Relaxed structures: AsSe2

Sheets with different numbers of (001) layers were taken from layered AsSe2, stacked as in the bulk. Each sheet stands free in vacuum, and its atoms and in-plane lattice relaxed.

AsSe2 (C2/m), relaxed in HSE06+D3 (VASP):
{"group": "C2/m", "cell": {"a": 15.513, "b": 3.833, "c": 12.265, "beta": 124.37}, "sites": [["As", "4i", 0.1308, 0, 0.4444], ["As", "4i", 0.1811, 0, 0.0554], ["Se", "4i", 0.0327, 0.5, 0.9338], ["Se", "4i", 0.0917, 0.5, 0.5644], ["Se", "4i", 0.1698, 0, 0.8542], ["Se", "4i", 0.2008, 0.5, 0.3539]]}

AsSe2 (C2/m), relaxed in rVV10 (our DFT code):
{"group": "C2/m", "cell": {"a": 16.068, "b": 3.936, "c": 12.231, "beta": 126.42}, "sites": [["As", "4i", 0.1282, 0, 0.4352], ["As", "4i", 0.1869, 0, 0.0628], ["Se", "4i", 0.0341, 0.5, 0.9343], ["Se", "4i", 0.093, 0.5, 0.5623], ["Se", "4i", 0.162, 0, 0.8444], ["Se", "4i", 0.1992, 0.5, 0.3457]]}

A sheet of AsSe2 (C2/m), 1 layer, unstable to distortion according to a learned potential, relaxed in HSE06+D3 (VASP):
6
Lattice="7.7359 -0.0838 0 -0.9144 3.7332 0 0 0 16.063" pbc="T T F"
Se 3.58 0.877 6.505
Se 0.33 2.059 7.18
As 4.631 3.113 7.686
As 2.19 0.536 8.377
Se 6.492 1.59 8.883
Se 3.242 2.773 9.558

A sheet of AsSe2 (C2/m), 1 layer, unstable to distortion according to a learned potential, relaxed in rVV10 (our DFT code):
6
Lattice="7.8873 -0.0965 0 -0.9374 3.8271 0 0 0 16.063" pbc="T T F"
Se 3.672 0.899 6.441
Se 0.311 2.104 7.13
As 4.714 3.183 7.713
As 2.236 0.548 8.35
Se 6.639 1.626 8.933
Se 3.278 2.831 9.622

A sheet of AsSe2 (C2/m), 1 layer, unstable to distortion according to a learned potential, relaxed in r2SCAN+D3(BJ) (our DFT code):
6
Lattice="7.748 -0.0902 0 -0.9187 3.7508 0 0 0 16.063" pbc="T T F"
Se 3.589 0.879 6.492
Se 0.313 2.065 7.159
As 4.638 3.124 7.697
As 2.191 0.537 8.366
Se 6.516 1.596 8.904
Se 3.24 2.781 9.571

A sheet of AsSe2 (C2/m), 2 layers, relaxed in HSE06+D3 (VASP):
12
Lattice="7.7909 -0.0672 0 -0.9129 3.7272 0 0 0 20.9711" pbc="T T F"
Se 3.154 0.773 6.274
Se -0.07 1.958 6.98
As 4.236 3.013 7.386
As 1.794 0.439 8.181
Se 6.086 1.491 8.622
Se 2.875 2.68 9.284
Se 0.399 2.073 11.664
Se 3.646 0.893 12.383
As 6.196 3.493 12.823
As 1.776 2.41 13.561
Se 5.265 1.29 14.04
Se 0.693 0.17 14.705

A sheet of AsSe2 (C2/m), 2 layers, relaxed in rVV10 (our DFT code):
12
Lattice="8.1506 -0.0294 0 -0.9362 3.8223 0 0 0 20.9711" pbc="T T F"
Se 3.593 0.88 6.396
Se 0.396 2.123 7.213
As 4.765 3.193 7.435
As 2.329 0.571 8.453
Se 6.691 1.639 8.694
Se 3.536 2.892 9.505
Se 0.18 2.07 11.462
Se 3.326 0.815 12.315
As 6.174 3.538 12.531
As 1.417 2.373 13.547
Se 5.195 1.272 13.775
Se 0.22 0.054 14.576

A sheet of AsSe2 (C2/m), 2 layers, relaxed in r2SCAN+D3(BJ) (our DFT code):
12
Lattice="7.825 -0.0663 0 -0.9164 3.7413 0 0 0 20.9711" pbc="T T F"
Se 3.145 0.77 6.325
Se -0.095 1.96 7.039
As 4.24 3.021 7.431
As 1.788 0.438 8.25
Se 6.101 1.494 8.698
Se 2.881 2.689 9.341
Se 0.41 2.083 11.59
Se 3.701 0.906 12.31
As 6.233 3.51 12.77
As 1.802 2.424 13.492
Se 5.293 1.297 14.007
Se 0.714 0.175 14.651

A sheet of AsSe2 (C2/m), 3 layers, relaxed in HSE06+D3 (VASP):
18
Lattice="7.896 -0.0409 0 -0.9127 3.7263 0 0 0 25.9044" pbc="T T F"
Se 3.348 0.82 6.202
Se 0.175 2.018 6.953
As 4.471 3.07 7.253
As 2.052 0.503 8.155
Se 6.333 1.551 8.479
Se 3.187 2.755 9.204
Se 0.107 2.001 11.458
Se 3.164 0.775 12.253
As 5.91 3.423 12.439
As 1.333 2.301 13.466
Se 4.992 1.223 13.652
Se 0.153 0.037 14.447
Se 4.057 2.969 16.7
Se 1.823 0.447 17.426
As 6.104 1.495 17.749
As 2.772 2.654 18.651
Se 0.085 0.021 18.952
Se 4.808 1.178 19.703

A sheet of AsSe2 (C2/m), 3 layers, relaxed in rVV10 (our DFT code):
18
Lattice="8.1988 -0.0172 0 -0.936 3.8215 0 0 0 25.9044" pbc="T T F"
Se 3.57 0.874 6.413
Se 0.37 2.116 7.232
As 4.749 3.189 7.445
As 2.309 0.566 8.474
Se 6.694 1.64 8.692
Se 3.524 2.888 9.518
Se 0.192 2.072 11.426
Se 3.239 0.793 12.321
As 6.19 3.541 12.328
Se 5.236 1.282 13.583
As 1.349 2.356 13.577
Se 0.084 0.021 14.479
Se 4.015 3.009 16.386
Se 1.781 0.436 17.212
As 6.166 1.51 17.43
As 2.79 2.709 18.46
Se 7.17 3.781 18.672
Se 4.905 1.201 19.491

A sheet of AsSe2 (C2/m), 3 layers, relaxed in r2SCAN+D3(BJ) (our DFT code):
18
Lattice="7.9881 -0.0254 0 -0.9159 3.7395 0 0 0 25.9044" pbc="T T F"
Se 3.354 0.822 6.405
Se 0.185 2.027 7.181
As 4.506 3.086 7.422
As 2.088 0.511 8.397
Se 6.392 1.566 8.67
Se 3.259 2.78 9.411
Se 0.164 2.022 11.466
Se 3.175 0.778 12.303
As 6.009 3.454 12.369
As 1.33 2.308 13.535
Se 5.08 1.244 13.601
Se 0.103 0.025 14.438
Se 4.08 2.981 16.494
Se 1.863 0.456 17.234
As 6.167 1.511 17.507
As 2.833 2.676 18.483
Se 0.082 0.02 18.723
Se 4.901 1.2 19.499
